Relaxed structures: Pm-3m NbIr3(100) on I-4m2 KGa3(112)

5 cells of NbIr3(100) on 1 of KGa3(112), with [02-1] along [11-1]; the film is strained by +0.5% and −1.8% in the plane and +0.6% along its normal. The learned potential PET-MAD placed the film on the substrate, for up to three pairs of terminations. DFT then relaxed up to 6 Å on each side of the interface, with the rest of the substrate held and the rest of the film rigid, and the same atoms of each slab alone.

The interface (54 Ga, 45 Ir, 18 K and 15 Nb atoms), relaxed in r2SCAN+rVV10:
132
Lattice="8.5341 0 0 0 8.7393 0 0 0 46.08" pbc="T T F"
Ga 2.956 5.056 6.603
K 3.104 1.651 7.132
Ga 1.631 7.281 7.173
Ga 0.594 4.917 7.688
K 5.923 4.332 8.053
Ga 3.983 7.158 8.06
Ga 5.933 8.63 8.407
Ga 8.096 7.513 8.558
K 0.111 2.156 9.395
Ga 2.682 5.317 9.363
Ga 1.935 7.783 9.845
Ga 0.244 5.705 10.159
Ga 5.174 1.273 10.306
Ga 3.613 3.447 10.82
Ga 2.808 0.905 11.299
K 5.412 6.442 11.262
Ga 6.074 2.987 11.813
K 8.119 0 12.15
Ga 8.119 4.37 12.15
Ga 1.614 3.032 12.498
Ga 4.866 0.9 13.042
K 2.297 6.554 13.077
Ga 4.153 3.47 13.466
Ga 2.481 1.338 13.953
Ga 7.459 5.708 14.101
Ga 5.787 7.84 14.587
K 7.644 2.185 14.977
Ga 5.075 5.269 15.012
Ga 8.327 7.401 15.556
Ga 1.822 0 15.904
K 1.822 4.37 15.904
Ga 3.852 7.401 16.251
K 4.534 2.185 16.831
Ga 7.103 5.269 16.795
Ga 6.391 7.84 17.22
Ga 4.719 5.708 17.706
Ga 1.163 1.338 17.854
Ga 8.025 3.47 18.341
K 1.347 6.554 18.73
Ga 7.312 0.9 18.766
Ga 2.03 3.032 19.309
K 4.059 0 19.657
Ga 4.059 4.37 19.657
Ga 6.089 3.032 20.005
Ga 0.806 0.9 20.549
K 6.771 6.554 20.584
Ga 0.094 3.47 20.973
Ga 6.956 1.338 21.46
Ga 3.4 5.708 21.608
Ga 1.728 7.84 22.094
K 3.585 2.185 22.483
Ga 1.016 5.269 22.519
Ga 4.267 7.401 23.063
K 6.235 4.432 23.263
Ga 6.312 0.03 23.572
Ga 8.293 7.216 23.811
Ga 3.074 5.237 24.186
K 0.408 2.224 24.355
Ga 2.238 7.984 24.544
Ga 1.017 5.8 25.499
Ga 5.801 1.642 25.592
Ga 3.933 3.455 25.691
Ga 3.046 1.138 25.96
K 6.735 4.869 26.752
K 4.215 6.817 26.843
K 7.99 8.169 26.893
Ga 5.025 1.053 28.045
Ga 1.659 2.894 28.035
Ga 7.511 2.128 28.08
Ga 0.873 5.619 28.109
Ga 2.414 0.229 28.189
Ga 4.196 3.881 28.15
Ir 6.732 0.296 29.842
Ir 0.731 1.176 29.797
Ir 5.879 2.939 29.824
Ir 8.425 3.839 29.765
Ir 2.492 4.684 29.83
Ir 7.554 6.43 29.82
Ir 1.628 7.287 29.812
Ir 3.338 2.049 29.851
Ir 5.069 5.568 29.858
Ir 4.215 8.164 29.861
Nb 1.599 2.937 31.638
Nb 6.742 4.682 31.646
Nb 8.457 8.15 31.635
Ir 2.472 0.313 31.731
Nb 5.049 1.172 31.68
Ir 7.593 2.06 31.732
Ir 0.759 5.548 31.729
Nb 3.332 6.418 31.651
Ir 4.175 3.804 31.758
Ir 5.895 7.3 31.761
Ir 6.743 0.31 33.705
Ir 0.773 1.172 33.697
Ir 3.326 2.061 33.693
Ir 5.888 2.93 33.701
Ir 8.44 3.798 33.696
Ir 2.464 4.684 33.701
Ir 5.033 5.549 33.701
Ir 7.596 6.424 33.703
Ir 1.618 7.292 33.706
Ir 4.177 8.174 33.701
Ir 2.472 0.307 35.643
Nb 5.034 1.178 35.598
Ir 7.592 2.055 35.643
Nb 1.621 2.926 35.598
Ir 4.178 3.803 35.643
Nb 6.741 4.674 35.598
Ir 0.765 5.551 35.643
Nb 3.327 6.422 35.598
Ir 5.885 7.299 35.643
Nb 8.448 8.17 35.598
Ir 6.74 0.306 37.608
Ir 0.766 1.183 37.612
Ir 3.326 2.054 37.608
Ir 5.886 2.931 37.612
Ir 8.447 3.802 37.608
Ir 2.473 4.679 37.612
Ir 5.033 5.55 37.608
Ir 7.593 6.427 37.612
Ir 1.619 7.298 37.608
Ir 4.18 8.175 37.612
Ir 2.474 0.308 39.493
Nb 5.037 1.179 39.522
Ir 7.594 2.056 39.493
Nb 1.623 2.927 39.522
Ir 4.181 3.804 39.493
Nb 6.743 4.675 39.522
Ir 0.767 5.551 39.493
Nb 3.33 6.423 39.522
Ir 5.887 7.299 39.493
Nb 8.45 8.171 39.522

The strained slab of Pm-3m NbIr3(100) alone (45 Ir and 15 Nb atoms), relaxed in r2SCAN+rVV10:
60
Lattice="8.5341 0 0 0 8.7393 0 0 0 23.04" pbc="T T F"
Ir 6.744 0.289 6.701
Ir 0.77 1.163 6.699
Ir 3.33 2.037 6.701
Ir 5.89 2.911 6.699
Ir 8.45 3.785 6.701
Ir 2.477 4.659 6.699
Ir 5.037 5.533 6.701
Ir 7.597 6.407 6.699
Ir 1.623 7.281 6.701
Ir 4.184 8.155 6.699
Nb 5.037 1.163 8.449
Nb 1.623 2.911 8.449
Nb 6.744 4.659 8.449
Nb 3.33 6.406 8.449
Nb 8.45 8.154 8.449
Ir 2.477 0.289 8.57
Ir 7.597 2.037 8.57
Ir 4.184 3.784 8.57
Ir 0.77 5.532 8.57
Ir 5.89 7.28 8.57
Ir 6.744 0.289 10.515
Ir 0.77 1.163 10.515
Ir 3.33 2.037 10.515
Ir 5.89 2.911 10.516
Ir 8.451 3.785 10.515
Ir 2.477 4.659 10.516
Ir 5.037 5.533 10.515
Ir 7.597 6.407 10.515
Ir 1.623 7.28 10.515
Ir 4.184 8.155 10.516
Nb 5.038 1.161 12.418
Nb 1.625 2.909 12.418
Nb 6.745 4.657 12.418
Nb 3.331 6.405 12.418
Nb 8.452 8.153 12.418
Ir 2.476 0.29 12.463
Ir 7.596 2.038 12.463
Ir 4.183 3.786 12.463
Ir 0.769 5.534 12.463
Ir 5.889 7.282 12.463
Ir 6.744 0.289 14.427
Ir 0.77 1.166 14.432
Ir 3.33 2.037 14.427
Ir 5.891 2.914 14.432
Ir 8.451 3.785 14.427
Ir 2.477 4.662 14.432
Ir 5.037 5.533 14.427
Ir 7.597 6.41 14.432
Ir 1.623 7.281 14.427
Ir 4.184 8.157 14.432
Ir 2.478 0.291 16.313
Nb 5.041 1.162 16.342
Ir 7.598 2.039 16.313
Nb 1.627 2.91 16.342
Ir 4.185 3.786 16.313
Nb 6.747 4.658 16.342
Ir 0.771 5.534 16.313
Nb 3.334 6.406 16.342
Ir 5.891 7.282 16.313
Nb 8.454 8.154 16.342

The interface (54 Ga, 45 Ir, 18 K and 15 Nb atoms), relaxed in r2SCAN+rVV10:
132
Lattice="8.5341 0 0 0 8.7393 0 0 0 48" pbc="T T F"
Ga 2.956 5.056 7.434
K 3.104 1.651 7.963
Ga 1.631 7.281 8.004
Ga 0.594 4.917 8.519
K 5.923 4.332 8.883
Ga 3.983 7.158 8.891
Ga 5.933 8.63 9.238
Ga 8.096 7.513 9.389
K 0.111 2.156 10.226
Ga 2.682 5.317 10.194
Ga 1.935 7.783 10.676
Ga 0.244 5.705 10.99
Ga 5.174 1.273 11.136
Ga 3.613 3.447 11.651
Ga 2.808 0.905 12.13
K 5.412 6.442 12.093
Ga 6.074 2.987 12.643
K 8.119 0 12.981
Ga 8.119 4.37 12.981
Ga 1.614 3.032 13.329
Ga 4.866 0.9 13.872
K 2.297 6.554 13.908
Ga 4.153 3.47 14.297
Ga 2.481 1.338 14.784
Ga 7.459 5.708 14.932
Ga 5.787 7.84 15.418
K 7.644 2.185 15.807
Ga 5.075 5.269 15.843
Ga 8.327 7.401 16.386
Ga 1.822 0 16.734
K 1.822 4.37 16.734
Ga 3.852 7.401 17.082
Ga 7.103 5.269 17.626
K 4.534 2.185 17.661
Ga 6.391 7.84 18.05
Ga 4.719 5.708 18.537
Ga 1.163 1.338 18.685
Ga 8.025 3.47 19.172
Ga 7.312 0.9 19.596
K 1.347 6.554 19.561
Ga 2.03 3.032 20.14
K 4.059 0 20.488
Ga 4.059 4.37 20.488
Ga 6.089 3.032 20.836
Ga 0.806 0.9 21.379
K 6.771 6.554 21.415
Ga 0.094 3.47 21.804
Ga 6.956 1.338 22.291
Ga 3.4 5.708 22.438
Ga 1.728 7.84 22.925
K 3.585 2.185 23.314
Ga 1.016 5.269 23.35
Ga 4.267 7.401 23.893
K 6.258 4.487 24.216
Ga 6.344 8.731 24.308
Ga 8.341 7.297 24.706
K 0.538 2.156 24.942
Ga 2.95 5.275 25.17
Ga 2.304 8.012 25.387
Ga 5.854 1.452 26.322
Ga 0.492 5.534 26.301
Ga 4.194 3.589 26.706
Ga 3.323 1.159 26.813
K 5.999 6.955 27.349
Ga 7.12 3.262 27.437
K 0.455 0.135 27.909
K 2.899 6.32 28.13
Ga 8.368 4.955 28.91
Ga 2.826 3.096 28.987
Ga 3.8 0.437 29.136
Ga 6.341 1.25 29.065
Ga 5.35 4.121 29.068
Ir 1.254 4.038 30.837
Ir 4.63 2.278 30.901
Nb 7.265 3.115 30.895
Ir 6.352 5.732 30.866
Nb 0.377 6.727 30.927
Ir 8.006 0.524 30.96
Nb 1.98 1.382 30.985
Nb 3.758 4.968 31.023
Ir 2.921 7.583 30.977
Nb 5.515 8.296 30.981
Ir 6.327 1.422 32.848
Ir 0.355 2.301 32.84
Ir 2.922 3.163 32.822
Ir 5.506 4.013 32.814
Ir 8.054 4.898 32.803
Ir 2.049 5.789 32.835
Ir 3.778 0.558 32.859
Ir 4.642 6.638 32.857
Ir 7.204 7.498 32.859
Ir 1.209 8.405 32.864
Ir 8.042 0.536 34.821
Ir 4.634 2.29 34.815
Ir 1.214 4.032 34.813
Ir 6.339 5.773 34.819
Ir 2.926 7.527 34.825
Nb 2.074 1.411 34.863
Nb 7.189 3.161 34.854
Nb 3.779 4.899 34.854
Nb 0.363 6.642 34.867
Nb 5.485 8.408 34.856
Ir 3.777 0.535 36.759
Ir 6.338 1.409 36.763
Ir 0.364 2.283 36.759
Ir 2.925 3.157 36.763
Ir 5.484 4.031 36.759
Ir 8.045 4.905 36.763
Ir 2.071 5.779 36.759
Ir 4.631 6.653 36.763
Ir 7.191 7.526 36.759
Ir 1.218 8.401 36.763
Ir 8.045 0.537 38.744
Ir 4.631 2.285 38.744
Ir 1.217 4.033 38.744
Ir 6.338 5.781 38.744
Ir 2.924 7.529 38.744
Nb 2.072 1.408 38.798
Nb 7.192 3.156 38.798
Nb 3.779 4.904 38.798
Nb 0.365 6.651 38.798
Nb 5.485 8.399 38.798
Ir 3.781 0.536 40.578
Ir 6.341 1.411 40.584
Ir 0.367 2.284 40.578
Ir 2.927 3.159 40.584
Ir 5.488 4.032 40.578
Ir 8.048 4.907 40.584
Ir 2.074 5.78 40.578
Ir 4.634 6.655 40.584
Ir 7.195 7.528 40.578
Ir 1.22 8.403 40.584

The strained slab of Pm-3m NbIr3(100) alone (45 Ir and 15 Nb atoms), relaxed in r2SCAN+rVV10:
60
Lattice="8.5341 0 0 0 8.7393 0 0 0 23.04" pbc="T T F"
Ir 8.034 0.535 6.744
Nb 2.059 1.414 6.664
Ir 4.62 2.283 6.744
Nb 7.179 3.162 6.664
Ir 1.207 4.031 6.744
Nb 3.766 4.91 6.664
Ir 6.327 5.779 6.744
Nb 0.352 6.658 6.664
Ir 2.914 7.527 6.744
Nb 5.473 8.406 6.664
Ir 3.766 0.537 8.61
Ir 6.327 1.411 8.611
Ir 0.353 2.285 8.61
Ir 2.913 3.159 8.611
Ir 5.473 4.033 8.61
Ir 8.034 4.907 8.611
Ir 2.06 5.781 8.61
Ir 4.62 6.655 8.611
Ir 7.18 7.529 8.61
Ir 1.206 8.403 8.611
Ir 8.033 0.537 10.575
Nb 2.059 1.412 10.6
Ir 4.62 2.285 10.575
Nb 7.18 3.16 10.6
Ir 1.206 4.033 10.575
Nb 3.766 4.907 10.6
Ir 6.327 5.781 10.575
Nb 0.353 6.655 10.6
Ir 2.913 7.529 10.575
Nb 5.473 8.403 10.6
Ir 3.766 0.537 12.512
Ir 6.327 1.412 12.516
Ir 0.352 2.285 12.512
Ir 2.913 3.16 12.516
Ir 5.473 4.033 12.512
Ir 8.034 4.908 12.516
Ir 2.059 5.781 12.512
Ir 4.62 6.656 12.516
Ir 7.179 7.529 12.512
Ir 1.206 8.403 12.516
Ir 8.033 0.54 14.497
Ir 4.62 2.288 14.497
Ir 1.206 4.035 14.497
Ir 6.326 5.783 14.497
Ir 2.913 7.531 14.497
Nb 2.06 1.41 14.552
Nb 7.181 3.158 14.552
Nb 3.767 4.906 14.552
Nb 0.353 6.654 14.552
Nb 5.474 8.402 14.552
Ir 3.77 0.539 16.331
Ir 6.33 1.414 16.338
Ir 0.356 2.287 16.331
Ir 2.916 3.162 16.338
Ir 5.476 4.035 16.331
Ir 8.036 4.909 16.338
Ir 2.063 5.782 16.331
Ir 4.623 6.657 16.338
Ir 7.183 7.53 16.331
Ir 1.209 8.405 16.338
